Relaxed structures: P21/c Mg3P2O8(011) on P63/mmc MoSe2(0001)

2 cells of Mg3P2O8(011) on 12 of MoSe2(0001), with [100] along [1-210]; the film is strained by +4.4% and −2.9% in the plane and +0.0% along its normal. The learned potential PET-MAD placed the film on the substrate, for up to three pairs of terminations. DFT then relaxed up to 6 Å on each side of the interface, with the rest of the substrate held and the rest of the film rigid, and the same atoms of each slab alone.

The interface (48 Mg, 48 Mo, 128 O, 32 P and 96 Se atoms), relaxed in r2SCAN+rVV10:
352
Lattice="-4.9649 -8.5995 0 9.9299 -5.733 0 0 0 64" pbc="T T F"
Se 3.315 -13.377 7.717
Se -1.65 -10.511 7.717
Se 1.66 -10.511 7.717
Se 4.97 -10.511 7.717
Se -3.305 -7.644 7.717
Se 0.005 -7.644 7.717
Se 3.315 -7.644 7.717
Se 6.625 -7.644 7.717
Se -1.65 -4.778 7.717
Se 1.66 -4.778 7.717
Se 4.97 -4.778 7.717
Se 0.005 -1.911 7.717
Mo 4.968 -12.422 9.372
Mo 0.003 -9.556 9.372
Mo 3.313 -9.556 9.372
Mo 6.623 -9.556 9.372
Mo -1.652 -6.689 9.372
Mo 1.658 -6.689 9.372
Mo 4.968 -6.69 9.372
Mo 8.278 -6.689 9.372
Mo 0.003 -3.823 9.372
Mo 3.313 -3.823 9.372
Mo 6.623 -3.823 9.372
Mo 1.658 -0.956 9.372
Se 1.657 -10.512 11.021
Se 4.967 -10.512 11.021
Se -3.308 -7.646 11.021
Se 0.002 -7.646 11.021
Se 3.312 -7.646 11.021
Se 6.622 -7.646 11.021
Se -1.653 -4.779 11.021
Se 1.657 -4.779 11.021
Se 4.967 -4.779 11.021
Se 8.277 -4.779 11.021
Se 0.002 -1.912 11.021
Se 3.312 -1.913 11.021
Se 4.965 -12.422 14.306
Se 0 -9.555 14.306
Se 3.31 -9.555 14.306
Se 6.62 -9.555 14.306
Se -1.655 -6.688 14.306
Se 1.655 -6.689 14.306
Se 4.965 -6.689 14.306
Se 8.275 -6.688 14.306
Se 0 -3.822 14.306
Se 3.31 -3.822 14.306
Se 6.62 -3.822 14.306
Se 1.655 -0.955 14.306
Mo 1.655 -10.511 15.965
Mo 4.965 -10.511 15.965
Mo -3.31 -7.644 15.965
Mo 0 -7.644 15.965
Mo 3.31 -7.644 15.965
Mo 6.62 -7.644 15.965
Mo -1.655 -4.777 15.965
Mo 1.655 -4.777 15.965
Mo 4.965 -4.777 15.965
Mo 8.275 -4.778 15.965
Mo 0 -1.911 15.965
Mo 3.31 -1.911 15.965
Se 4.965 -12.422 17.624
Se 0 -9.555 17.624
Se 3.31 -9.555 17.624
Se 6.62 -9.555 17.624
Se -1.655 -6.688 17.624
Se 1.655 -6.689 17.624
Se 4.965 -6.689 17.624
Se 8.275 -6.688 17.624
Se 0 -3.822 17.624
Se 3.31 -3.822 17.624
Se 6.62 -3.822 17.624
Se 1.655 -0.955 17.624
Se 1.655 -10.511 20.869
Se 4.965 -10.511 20.869
Se -3.31 -7.644 20.869
Se 0 -7.644 20.869
Se 3.31 -7.644 20.869
Se 6.62 -7.644 20.869
Se -1.655 -4.777 20.869
Se 1.655 -4.777 20.869
Se 4.965 -4.777 20.869
Se 8.275 -4.778 20.869
Se 0 -1.911 20.869
Se 3.31 -1.911 20.869
Mo 4.965 -12.422 22.528
Mo 0 -9.555 22.528
Mo 3.31 -9.555 22.528
Mo 6.62 -9.555 22.528
Mo -1.655 -6.688 22.528
Mo 1.655 -6.689 22.528
Mo 4.965 -6.689 22.528
Mo 8.275 -6.688 22.528
Mo 0 -3.822 22.528
Mo 3.31 -3.822 22.528
Mo 6.62 -3.822 22.528
Mo 1.655 -0.955 22.528
Se 1.655 -10.511 24.187
Se 4.965 -10.511 24.187
Se -3.31 -7.644 24.187
Se 0 -7.644 24.187
Se 3.31 -7.644 24.187
Se 6.62 -7.644 24.187
Se -1.655 -4.777 24.187
Se 1.655 -4.777 24.187
Se 4.965 -4.777 24.187
Se 8.275 -4.778 24.187
Se 0 -1.911 24.187
Se 3.31 -1.911 24.187
Se 4.93 -12.41 27.418
Se -0.024 -9.553 27.432
Se 3.286 -9.56 27.42
Se 6.598 -9.547 27.432
Se -1.672 -6.677 27.419
Se 1.637 -6.682 27.419
Se 4.952 -6.67 27.426
Se 8.239 -6.675 27.418
Se -0.022 -3.826 27.419
Se 3.289 -3.814 27.444
Se 6.588 -3.815 27.439
Se 1.637 -0.952 27.41
Mo 1.634 -10.502 29.088
Mo 4.941 -10.506 29.082
Mo -3.34 -7.634 29.059
Mo -0.02 -7.639 29.075
Mo 3.302 -7.646 29.062
Mo 6.597 -7.635 29.085
Mo -1.676 -4.772 29.084
Mo 1.628 -4.775 29.084
Mo 4.942 -4.772 29.101
Mo 8.25 -4.769 29.083
Mo -0.031 -1.902 29.054
Mo 3.279 -1.895 29.093
Se 4.946 -12.418 30.734
Se -0.021 -9.539 30.741
Se 3.291 -9.546 30.736
Se 6.598 -9.55 30.738
Se -1.686 -6.691 30.727
Se 1.66 -6.704 30.703
Se 4.941 -6.691 30.741
Se 8.259 -6.684 30.734
Se -0.024 -3.801 30.725
Se 6.601 -3.814 30.747
Se 1.601 -0.935 30.698
Se 3.271 -3.812 30.752
O -1.982 -10.189 33.141
O 0.348 -5.868 33.079
Mg 2.708 -3.356 33.907
O -3.864 -8.702 34.022
Mg 0.174 -7.607 33.95
O -1.407 -4.303 34.044
P -2.515 -9.355 34.313
P -0.081 -5.014 34.28
O 0.979 -3.936 34.606
O 1.512 -8.762 34.685
O -1.52 -8.227 34.667
O 4.012 -4.512 34.696
Mg 4.593 -14.049 35.107
Mg 7.042 -9.726 35.124
O -0.144 -6.044 35.447
O 2.367 -1.779 35.479
O 4.266 -12.225 35.807
O 5.058 -9.825 35.848
O 6.735 -7.91 35.819
O -3.191 -5.857 35.848
O 7.552 -5.521 35.838
O -0.711 -1.568 35.843
P 1.619 -8.839 36.198
P 4.106 -4.553 36.21
P 7.811 -6.949 36.35
P 5.326 -11.256 36.352
Mg -1.456 -7.195 36.423
Mg 1.036 -2.922 36.406
Mg 2.253 -12.218 36.495
Mg 4.735 -7.916 36.503
O 1.998 -10.248 36.712
O 2.685 -7.834 36.695
O 5.162 -3.534 36.699
O 4.492 -5.951 36.752
O 0.256 -8.549 36.902
O 2.732 -4.268 36.895
O -2.878 -8.213 37.484
O -0.39 -3.917 37.483
Mg 0.046 -10.406 37.665
Mg 2.531 -6.114 37.674
O 5.311 -11.326 37.893
O 7.802 -7.017 37.891
O -1.505 -6.065 38.207
O 0.982 -1.77 38.203
O 2.473 -12.554 38.454
O 4.956 -8.257 38.456
P -2.932 -9.318 38.559
P -0.449 -5.018 38.561
O -1.584 -10.044 38.738
O 0.896 -5.75 38.738
Mg -3.22 -6.69 38.917
Mg -0.733 -2.387 38.913
Mg 4.813 -10.072 39.334
Mg 7.295 -5.772 39.334
O 0.748 -10.988 39.52
O 3.23 -6.688 39.52
P 2.074 -11.746 39.717
P 4.556 -7.446 39.717
O -3.3 -8.526 39.841
O -0.817 -4.226 39.841
O 3.13 -10.71 40.096
O 5.613 -6.41 40.096
O 6.182 -11.14 40.33
O 8.664 -6.84 40.33
Mg -0.914 -10.727 40.521
Mg 1.568 -6.427 40.521
O 4.465 -8.537 40.794
O 6.948 -4.237 40.794
O 1.458 -8.283 41.337
O 3.94 -3.984 41.337
O -0.317 -6.595 41.439
O 2.165 -2.295 41.439
O -0.974 -9.03 41.493
O 1.508 -4.73 41.493
P 6.263 -11.178 41.864
Mg 3.164 -9.589 41.901
Mg -3.046 -8.874 41.899
P 0.059 -8 41.935
P 8.746 -6.878 41.864
Mg 5.647 -5.289 41.901
Mg -0.563 -4.574 41.899
P 2.541 -3.7 41.935
O 7.295 -10.148 42.305
O 9.778 -5.848 42.305
O -3.292 -6.851 42.359
O -0.809 -2.551 42.359
O 4.861 -10.894 42.456
O 7.344 -6.594 42.456
O 1.859 -10.636 43.007
O 4.341 -6.336 43.007
Mg 4.754 -12.752 43.277
Mg 7.237 -8.452 43.277
O 0.143 -8.03 43.469
O 2.625 -3.73 43.469
O 3.197 -8.464 43.703
O 5.679 -4.164 43.703
O -2.795 -9.213 43.957
O -0.313 -4.914 43.957
P 1.768 -11.727 44.083
P 4.25 -7.427 44.083
O 3.093 -12.486 44.279
O 5.575 -8.187 44.279
Mg 1.513 -9.101 44.464
Mg 3.996 -4.801 44.464
Mg -0.408 -6.74 44.855
Mg 2.075 -2.441 44.855
O 5.457 -13.389 45.041
O 7.94 -9.089 45.041
P -3.147 -8.414 45.239
P -0.664 -4.114 45.239
O 1.409 -10.927 45.362
O 3.892 -6.627 45.362
O -2.09 -7.378 45.617
O 0.392 -3.079 45.617
O 0.961 -7.808 45.852
O 3.444 -3.509 45.852
Mg 3.795 -13.128 46.043
Mg 6.278 -8.828 46.043
O -3.238 -9.505 46.316
O -0.755 -5.205 46.316
O 6.167 -10.685 46.859
O 8.65 -6.385 46.859
O 3.735 -11.431 47.015
O 4.392 -8.996 46.96
O 6.218 -7.131 47.015
O 6.875 -4.697 46.96
Mg 1.664 -11.275 47.42
P 1.043 -7.846 47.385
Mg 4.146 -6.976 47.42
Mg -2.056 -6.257 47.422
P 3.525 -3.546 47.385
Mg 0.426 -1.958 47.422
P 4.768 -10.401 47.456
P 7.251 -6.102 47.456
O -0.408 -11.116 47.827
O 2.075 -6.816 47.827
O 1.418 -9.252 47.88
O 3.9 -4.952 47.88
O -0.359 -7.562 47.978
O 2.123 -3.262 47.978
O -3.362 -7.304 48.528
O -0.879 -3.005 48.528
Mg -0.466 -9.42 48.799
Mg 2.016 -5.12 48.799
O 4.852 -10.431 48.99
O 7.335 -6.132 48.99
O -2.024 -5.132 49.225
O 0.459 -0.833 49.225
O 1.914 -11.615 49.479
O 4.397 -7.315 49.479
P -3.453 -8.395 49.605
P -0.97 -4.095 49.605
O -2.128 -9.155 49.8
O 0.355 -4.855 49.8
Mg 6.222 -11.502 49.986
Mg 8.705 -7.202 49.986
Mg 4.322 -9.146 50.404
Mg 6.804 -4.846 50.404
O 0.208 -10.088 50.58
O 2.691 -5.789 50.58
P 1.556 -10.815 50.76
P 4.039 -6.515 50.76
O -3.852 -7.586 50.864
O -1.37 -3.286 50.864
O 2.608 -9.764 51.112
O 5.09 -5.464 51.112
O 5.728 -10.243 51.411
O 8.211 -5.944 51.411
Mg -1.428 -9.74 51.648
Mg 1.055 -5.44 51.648
O 1.502 -11.914 51.838
O 3.985 -7.614 51.838
O 0.864 -7.291 52.42
O 3.346 -2.991 52.42
O -1.571 -8.012 52.614
O -0.889 -5.599 52.606
O 0.912 -3.713 52.614
O 1.594 -1.299 52.606
Mg -3.621 -7.928 52.816
Mg -1.139 -3.628 52.816
Mg 2.586 -8.623 52.93
Mg 5.068 -4.323 52.93
P 5.714 -10.322 52.953
P 8.197 -6.022 52.953
P -0.504 -7.009 53.119
P 1.978 -2.709 53.119
O 4.303 -13.662 53.491
O 5.969 -11.753 53.456
O 4.303 -9.974 53.451
O 6.785 -9.362 53.491
O 8.451 -7.453 53.456
O 6.785 -5.674 53.451
O 1.288 -9.767 53.914
O 3.77 -5.467 53.914
Mg 3.959 -11.838 54.152
Mg 6.442 -7.538 54.152
O -0.404 -7.095 54.63
O 2.079 -2.795 54.63
O 2.64 -7.579 54.712
O 5.122 -3.279 54.712
P 1.208 -10.805 55.087
P 3.69 -6.505 55.087
O 2.539 -11.514 55.303
O 5.021 -7.214 55.303
Mg 0.942 -8.25 55.358
Mg 3.424 -3.95 55.358
O 0.753 -9.959 56.279
O 3.236 -5.66 56.279

The strained slab of P21/c Mg3P2O8(011) alone (48 Mg, 128 O and 32 P atoms), relaxed in r2SCAN+rVV10:
208
Lattice="-4.9649 -8.5995 0 9.9299 -5.733 0 0 0 38.4" pbc="T T F"
O -2.128 -10.18 7.579
O 0.355 -5.881 7.579
Mg 0.167 -7.597 8.489
Mg 2.65 -3.297 8.489
O -3.91 -8.633 8.561
O -1.427 -4.333 8.561
P -2.578 -9.339 8.776
P -0.095 -5.04 8.775
O -1.53 -8.264 9.146
O 0.953 -3.964 9.147
O 1.506 -8.757 9.229
O 3.988 -4.457 9.229
Mg 4.587 -14.042 9.697
Mg 7.069 -9.742 9.697
O -0.167 -6.077 9.948
O 2.315 -1.777 9.948
O 4.247 -12.216 10.363
O 5.06 -9.825 10.402
O 6.729 -7.916 10.363
O -3.203 -5.872 10.399
O 7.543 -5.525 10.402
O -0.72 -1.572 10.399
P 1.604 -8.837 10.739
P 4.086 -4.537 10.74
P 5.318 -11.257 10.902
Mg -1.476 -7.221 10.929
P 7.8 -6.957 10.902
Mg 1.006 -2.922 10.928
Mg 2.24 -12.217 11.04
Mg 4.723 -7.917 11.04
O 2.669 -7.835 11.246
O 5.151 -3.536 11.246
O 1.983 -10.247 11.254
O 4.465 -5.948 11.254
O 0.233 -8.553 11.433
O 2.715 -4.253 11.433
O -2.889 -8.225 12.019
O -0.407 -3.925 12.019
Mg 0.043 -10.406 12.21
Mg 2.525 -6.106 12.209
O 5.307 -11.331 12.444
O 7.79 -7.031 12.444
O -1.507 -6.078 12.744
O 0.976 -1.779 12.744
O 2.47 -12.557 12.993
O 4.952 -8.258 12.993
P -2.939 -9.325 13.098
P -0.456 -5.026 13.098
O -1.589 -10.049 13.278
O 0.893 -5.749 13.278
Mg -3.219 -6.696 13.456
Mg -0.737 -2.396 13.456
Mg 4.811 -10.076 13.874
Mg 7.294 -5.776 13.874
O 0.746 -10.991 14.06
O 3.229 -6.691 14.06
P 2.072 -11.749 14.257
P 4.555 -7.45 14.257
O -3.301 -8.529 14.38
O -0.819 -4.229 14.38
O 3.129 -10.714 14.635
O 5.611 -6.414 14.635
O 6.18 -11.144 14.87
O 8.663 -6.844 14.87
Mg -0.916 -10.73 15.061
Mg 1.567 -6.43 15.061
O 4.464 -8.54 15.334
O 6.946 -4.24 15.334
O 1.456 -8.287 15.877
O 3.939 -3.987 15.877
O -0.976 -9.033 16.033
O -0.319 -6.599 15.979
O 1.507 -4.733 16.033
O 2.164 -2.299 15.979
P 6.262 -11.181 16.404
Mg 3.163 -9.593 16.441
Mg -3.047 -8.878 16.439
P 8.744 -6.881 16.404
Mg 5.645 -5.293 16.441
Mg -0.565 -4.578 16.439
P 0.057 -8.004 16.475
P 2.54 -3.704 16.475
O 7.294 -10.151 16.845
O 9.776 -5.852 16.845
O -3.293 -6.854 16.898
O -0.811 -2.555 16.898
O 4.86 -10.897 16.996
O 7.342 -6.598 16.996
O 1.857 -10.64 17.547
O 4.34 -6.34 17.547
Mg 4.753 -12.755 17.817
Mg 7.235 -8.456 17.817
O 0.141 -8.034 18.008
O 2.624 -3.734 18.008
O 3.195 -8.468 18.243
O 5.678 -4.168 18.243
O -2.797 -9.217 18.497
O -0.314 -4.917 18.497
P 1.766 -11.73 18.623
P 4.249 -7.431 18.623
O 3.091 -12.49 18.819
O 5.574 -8.19 18.819
Mg 1.511 -9.104 19.004
Mg 3.994 -4.805 19.004
Mg -0.409 -6.744 19.395
Mg 2.073 -2.444 19.395
O 5.456 -13.392 19.581
O 7.938 -9.093 19.581
P -3.148 -8.418 19.779
P -0.666 -4.118 19.779
O 1.408 -10.93 19.902
O 3.89 -6.631 19.902
O -2.092 -7.382 20.157
O 0.391 -3.082 20.157
O 0.96 -7.812 20.392
O 3.442 -3.512 20.392
Mg 3.794 -13.132 20.582
Mg 6.276 -8.832 20.582
O -3.239 -9.508 20.855
O -0.757 -5.208 20.855
O 6.166 -10.688 21.398
O 8.648 -6.388 21.398
O 4.391 -9 21.5
O 6.873 -4.7 21.5
O 3.734 -11.434 21.554
O 6.216 -7.135 21.554
P 1.041 -7.849 21.925
P 3.523 -3.55 21.925
Mg 1.662 -11.279 21.96
P 4.767 -10.405 21.996
Mg 4.145 -6.979 21.96
Mg -2.058 -6.261 21.962
P 7.249 -6.105 21.996
Mg 0.425 -1.961 21.962
O -0.409 -11.119 22.366
O 1.416 -9.256 22.42
O 2.073 -6.819 22.366
O 3.898 -4.956 22.42
O -0.361 -7.566 22.517
O 2.121 -3.266 22.517
O -3.363 -7.308 23.068
O -0.881 -3.008 23.068
Mg -0.468 -9.424 23.338
Mg 2.014 -5.124 23.338
O 4.851 -10.435 23.53
O 7.333 -6.135 23.53
O -2.025 -5.136 23.765
O 0.457 -0.836 23.765
O 1.913 -11.618 24.018
O 4.395 -7.319 24.018
P -3.454 -8.399 24.144
P -0.972 -4.099 24.144
O -2.13 -9.158 24.34
O 0.353 -4.859 24.34
Mg 6.221 -11.506 24.526
Mg 8.703 -7.206 24.526
Mg 4.32 -9.149 24.944
Mg 6.803 -4.85 24.944
O 0.207 -10.092 25.12
O 2.689 -5.792 25.12
P 1.555 -10.819 25.3
P 4.037 -6.519 25.3
O -3.854 -7.589 25.404
O -1.371 -3.289 25.404
O 2.606 -9.768 25.652
O 5.089 -5.468 25.652
O 5.726 -10.247 25.951
O 8.209 -5.947 25.951
Mg -1.43 -9.744 26.188
Mg 1.053 -5.444 26.188
O 1.5 -11.918 26.378
O 3.983 -7.618 26.378
O 0.862 -7.295 26.96
O 3.344 -2.995 26.96
O -0.89 -5.602 27.146
O 1.592 -1.302 27.146
O -1.573 -8.016 27.154
O 0.91 -3.716 27.154
Mg -3.623 -7.932 27.356
Mg -1.14 -3.632 27.356
P 5.713 -10.325 27.492
Mg 2.584 -8.627 27.47
P 8.195 -6.026 27.492
Mg 5.067 -4.327 27.47
P -0.506 -7.013 27.659
P 1.976 -2.713 27.659
O 4.301 -13.666 28.031
O 5.967 -11.757 27.996
O 4.301 -9.977 27.991
O 6.783 -9.366 28.031
O 8.45 -7.457 27.996
O 6.784 -5.678 27.991
O 1.286 -9.77 28.454
O 3.768 -5.471 28.454
Mg 3.958 -11.842 28.692
Mg 6.44 -7.542 28.692
O -0.405 -7.098 29.169
O 2.077 -2.798 29.169
O 2.638 -7.583 29.251
O 5.121 -3.283 29.251
P 1.206 -10.808 29.626
P 3.689 -6.508 29.626
O 2.537 -11.517 29.843
O 5.02 -7.218 29.843
Mg 0.94 -8.253 29.898
Mg 3.422 -3.954 29.898
O 0.752 -9.963 30.818
O 3.234 -5.663 30.818
